Relaxed structures from a DFT study of SiN adsorbed on Rh(111)

They can include metastable forms and reference structures, such as a clean host or a free molecule. Learned potentials proposed many of the starting structures, and made any amorphous part.

A slab (NRh64Si), relaxed in rev-vdW-DF2 with the first 32 atoms held:
66
Lattice="10.7803 0 0 -5.3901 9.336 0 0 0 22.5" pbc="T T F"
Rh 0 1.556 6
Rh 2.695 1.556 6
Rh 5.39 1.556 6
Rh 8.085 1.556 6
Rh -1.347 3.89 6
Rh 1.347 3.89 6
Rh 4.043 3.89 6
Rh 6.738 3.89 6
Rh -2.695 6.224 6
Rh 0 6.224 6
Rh 2.695 6.224 6
Rh 5.39 6.224 6
Rh -4.043 8.558 6
Rh -1.348 8.558 6
Rh 1.348 8.558 6
Rh 4.043 8.558 6
Rh 1.347 0.778 8.2
Rh 4.043 0.778 8.2
Rh 6.738 0.778 8.2
Rh 9.433 0.778 8.2
Rh 0 3.112 8.2
Rh 2.695 3.112 8.2
Rh 5.39 3.112 8.2
Rh 8.085 3.112 8.2
Rh -1.347 5.446 8.2
Rh 1.347 5.446 8.2
Rh 4.043 5.446 8.2
Rh 6.738 5.446 8.2
Rh -2.695 7.78 8.2
Rh 0 7.78 8.2
Rh 2.695 7.78 8.2
Rh 5.39 7.78 8.2
Rh 5.384 0.006 10.366
Rh 8.083 0.005 10.368
Rh 1.342 2.334 10.361
Rh 4.039 2.34 10.366
Rh 9.426 2.338 10.367
Rh 6.734 2.356 10.387
Rh -0.008 4.675 10.362
Rh 2.694 4.673 10.361
Rh 5.391 4.671 10.362
Rh 8.076 4.669 10.356
Rh -1.358 7.006 10.371
Rh 1.343 7.011 10.365
Rh 4.045 7.005 10.369
Rh 6.734 7.003 10.358
Rh -2.702 9.332 10.372
Rh 5.388 9.333 10.365
Rh -0.007 1.559 12.529
Rh 2.693 1.56 12.53
Rh 5.388 1.577 12.528
Rh 8.074 1.577 12.535
Rh -1.304 3.869 12.532
Rh 1.342 3.899 12.524
Rh 3.987 3.875 12.53
Rh -0.004 6.232 12.53
Rh 2.686 6.231 12.528
Rh -1.338 8.567 12.534
Rh 1.338 8.57 12.53
Rh 4.016 8.572 12.534
Rh 6.736 3.882 12.648
Rh -2.639 6.225 12.605
Rh 5.321 6.241 12.612
Rh -4.055 8.619 12.617
N 6.718 5.445 13.845
Si -4.014 7.131 14.493

A slab (NRh64Si), relaxed in rev-vdW-DF2 with the first 32 atoms held:
66
Lattice="10.7803 0 0 -5.3901 9.336 0 0 0 22.5" pbc="T T F"
Rh 0 1.556 6
Rh 2.695 1.556 6
Rh 5.39 1.556 6
Rh 8.085 1.556 6
Rh -1.347 3.89 6
Rh 1.347 3.89 6
Rh 4.043 3.89 6
Rh 6.738 3.89 6
Rh -2.695 6.224 6
Rh 0 6.224 6
Rh 2.695 6.224 6
Rh 5.39 6.224 6
Rh -4.043 8.558 6
Rh -1.348 8.558 6
Rh 1.348 8.558 6
Rh 4.043 8.558 6
Rh 1.347 0.778 8.2
Rh 4.043 0.778 8.2
Rh 6.738 0.778 8.2
Rh 9.433 0.778 8.2
Rh 0 3.112 8.2
Rh 2.695 3.112 8.2
Rh 5.39 3.112 8.2
Rh 8.085 3.112 8.2
Rh -1.347 5.446 8.2
Rh 1.347 5.446 8.2
Rh 4.043 5.446 8.2
Rh 6.738 5.446 8.2
Rh -2.695 7.78 8.2
Rh 0 7.78 8.2
Rh 2.695 7.78 8.2
Rh 5.39 7.78 8.2
Rh 10.772 0.005 10.337
Rh 5.385 0.001 10.374
Rh 8.088 0.01 10.378
Rh 1.346 2.333 10.366
Rh 4.038 2.334 10.36
Rh 6.733 2.337 10.351
Rh 9.425 2.327 10.378
Rh -0.008 4.668 10.366
Rh 2.687 4.673 10.365
Rh 5.388 4.672 10.36
Rh 8.082 4.672 10.374
Rh -4.05 7.018 10.379
Rh -1.357 7.008 10.361
Rh 1.344 7.009 10.366
Rh 4.043 7.003 10.366
Rh -2.712 9.335 10.379
Rh 2.726 1.583 12.524
Rh 5.386 1.559 12.528
Rh -1.354 3.922 12.542
Rh 1.34 3.898 12.53
Rh 4.037 3.893 12.524
Rh 6.733 3.893 12.528
Rh -2.705 6.236 12.539
Rh -0.009 6.229 12.528
Rh 2.685 6.227 12.53
Rh 5.382 6.184 12.524
Rh 1.317 8.548 12.542
Rh -1.362 8.56 12.539
Rh 0.016 1.613 12.597
Rh 8.033 1.587 12.62
Rh -4.026 8.549 12.649
Rh 4.002 8.516 12.597
N 10.774 0.005 13.809
Si 9.315 0.842 14.511
